Relaxed surfaces of As4Si2Zr3 (P4/nmm)

Miller indices refer to the conventional cell with roughly a = 3.7 Å, c = 24.1 Å. A slab's termination, or an adsorbate's site, needn't be the most stable one. Unless it was free, the lattice is the bulk crystal's, which may come from another functional.

A (001) slab (8 As, 4 Si and 6 Zr atoms), relaxed in RPBE with the first 10 atoms held:
18
Lattice="3.6932 0 0 0 3.6932 0 0 0 38.0936" pbc="T T F"
As 2.77 2.77 6.42
Zr 0.923 0.923 7.249
Si 2.77 0.923 9.449
Si 0.923 2.77 9.449
Zr 2.77 2.77 11.619
As 0.923 0.923 12.6
As 2.77 2.77 14.571
Zr 0.923 0.923 15.553
Si 2.77 0.923 17.75
Si 0.923 2.77 17.75
Zr 2.77 2.77 19.947
As 0.923 0.923 20.907
As 2.77 2.77 22.869
Zr 0.923 0.923 23.883
As 2.77 0.923 26.102
As 0.923 2.77 26.102
Zr 2.77 2.77 28.329
As 0.923 0.923 29.329

A (001) slab with H added as an adsorbate (32 As, 1 H, 16 Si and 24 Zr atoms), relaxed in RPBE with the first 40 atoms held:
73
Lattice="7.3865 0 0 0 7.3865 0 0 0 38.0936" pbc="T T F"
As 2.77 2.77 6.42
As 6.463 2.77 6.42
As 2.77 6.463 6.42
As 6.463 6.463 6.42
Zr 0.923 0.923 7.249
Zr 4.617 0.923 7.249
Zr 0.923 4.617 7.249
Zr 4.617 4.617 7.249
Si 2.77 0.923 9.449
Si 6.463 0.923 9.449
Si 0.923 2.77 9.449
Si 4.617 2.77 9.449
Si 2.77 4.617 9.449
Si 6.463 4.617 9.449
Si 0.923 6.463 9.449
Si 4.617 6.463 9.449
Zr 2.77 2.77 11.619
Zr 6.463 2.77 11.619
Zr 2.77 6.463 11.619
Zr 6.463 6.463 11.619
As 0.923 0.923 12.6
As 4.617 0.923 12.6
As 0.923 4.617 12.6
As 4.617 4.617 12.6
As 2.77 2.77 14.571
As 6.463 2.77 14.571
As 2.77 6.463 14.571
As 6.463 6.463 14.571
Zr 0.923 0.923 15.553
Zr 4.617 0.923 15.553
Zr 0.923 4.617 15.553
Zr 4.617 4.617 15.553
Si 2.77 0.923 17.75
Si 6.463 0.923 17.75
Si 0.923 2.77 17.75
Si 4.617 2.77 17.75
Si 2.77 4.617 17.75
Si 6.463 4.617 17.75
Si 0.923 6.463 17.75
Si 4.617 6.463 17.75
Zr 2.77 2.77 19.949
Zr 6.463 2.77 19.949
Zr 2.77 6.463 19.949
Zr 6.463 6.463 19.949
As 0.923 0.923 20.931
As 4.617 0.923 20.93
As 0.923 4.617 20.93
As 4.617 4.617 20.925
As 2.77 2.77 22.863
As 6.463 2.77 22.863
As 2.77 6.463 22.863
As 6.463 6.463 22.863
Zr 0.923 0.923 23.893
Zr 4.617 0.923 23.887
Zr 0.923 4.617 23.887
Zr 4.617 4.617 23.888
As 2.773 0.923 26.102
As 6.46 0.923 26.102
As 0.923 2.773 26.102
As 4.617 2.766 26.094
As 2.766 4.617 26.094
As 6.467 4.617 26.094
As 0.923 6.46 26.102
As 4.617 6.467 26.094
Zr 2.806 2.806 28.31
Zr 6.427 2.806 28.31
Zr 2.806 6.427 28.31
Zr 6.427 6.427 28.31
As 0.923 0.923 29.273
As 4.617 0.923 29.349
As 0.923 4.617 29.349
As 4.617 4.617 29.355
H 0.923 0.923 30.796

A (001) slab with H added as an adsorbate (32 As, 1 H, 16 Si and 24 Zr atoms), relaxed in RPBE with the first 40 atoms held:
73
Lattice="7.3865 0 0 0 7.3865 0 0 0 38.0936" pbc="T T F"
As 0.923 0.923 6.27
As 4.617 0.923 6.27
As 0.923 4.617 6.27
As 4.617 4.617 6.27
Zr 2.77 2.77 7.27
Zr 6.463 2.77 7.27
Zr 2.77 6.463 7.27
Zr 6.463 6.463 7.27
As 2.77 0.923 9.498
As 6.463 0.923 9.498
As 0.923 2.77 9.498
As 4.617 2.77 9.498
As 2.77 4.617 9.498
As 6.463 4.617 9.498
As 0.923 6.463 9.498
As 4.617 6.463 9.498
Zr 0.923 0.923 11.716
Zr 4.617 0.923 11.716
Zr 0.923 4.617 11.716
Zr 4.617 4.617 11.716
As 2.77 2.77 12.726
As 6.463 2.77 12.726
As 2.77 6.463 12.726
As 6.463 6.463 12.726
As 0.923 0.923 14.672
As 4.617 0.923 14.672
As 0.923 4.617 14.672
As 4.617 4.617 14.672
Zr 2.77 2.77 15.643
Zr 6.463 2.77 15.643
Zr 2.77 6.463 15.643
Zr 6.463 6.463 15.643
Si 2.77 0.923 17.844
Si 6.463 0.923 17.844
Si 0.923 2.77 17.844
Si 4.617 2.77 17.844
Si 2.77 4.617 17.844
Si 6.463 4.617 17.844
Si 0.923 6.463 17.844
Si 4.617 6.463 17.844
Zr 0.924 0.924 20.038
Zr 4.615 0.924 20.038
Zr 0.924 4.615 20.038
Zr 4.615 4.615 20.038
As 2.77 2.77 21.027
As 6.463 2.77 21.039
As 2.77 6.463 21.039
As 6.463 6.463 21.016
As 0.921 0.921 22.999
As 4.619 0.921 22.999
As 0.921 4.619 22.999
As 4.619 4.619 22.999
Zr 2.77 2.77 23.971
Zr 6.463 2.77 23.989
Zr 2.77 6.463 23.989
Zr 6.463 6.463 23.97
Si 6.463 0.913 26.149
Si 6.463 4.627 26.149
Si 0.913 6.463 26.149
Si 4.627 6.463 26.149
Si 2.77 0.941 26.161
Si 0.941 2.77 26.161
Si 4.599 2.77 26.161
Si 2.77 4.599 26.161
Zr 0.912 0.912 28.354
Zr 4.628 0.912 28.354
Zr 0.912 4.628 28.354
Zr 4.628 4.628 28.354
As 6.463 2.77 29.151
As 2.77 6.463 29.151
As 6.463 6.463 29.205
As 2.77 2.77 29.415
H 2.77 2.77 30.945
